Relaxed crystal structures

Li2O2 (P-6m2), relaxed in r2SCAN:
{"group": "P-6m2", "cell": {"a": 3.096, "c": 3.939}, "sites": [["Li", "1c", "1/3", "2/3", 0], ["Li", "1f", "2/3", "1/3", 0.5], ["O", "2g", 0, 0, 0.1934]]}

Li4O(O2) (R-3m), relaxed in r2SCAN:
{"group": "R-3m", "cell": {"a": 3.27, "c": 19.435}, "sites": [["Li", "6c", 0, 0, 0.1355], ["Li", "6c", 0, 0, 0.3892], ["O", "6c", 0, 0, 0.0382], ["O", "3b", 0, 0, 0.5]]}

Li6O(O2)2 (P31m), relaxed in r2SCAN:
{"group": "P31m", "cell": {"a": 5.238, "c": 3.935}, "sites": [["Li", "3c", 0.3106, 0, 0], ["Li", "3c", 0.6556, 0, 0.4461], ["O", "1a", 0, 0, 0.259], ["O", "2b", "1/3", "2/3", 0.1595], ["O", "2b", "1/3", "2/3", 0.7755]]}

Li2O2 (P-6m2), relaxed in PBE0:
{"group": "P-6m2", "cell": {"a": 3.101, "c": 3.939}, "sites": [["Li", "1c", "1/3", "2/3", 0], ["Li", "1f", "2/3", "1/3", 0.5], ["O", "2g", 0, 0, 0.1896]]}
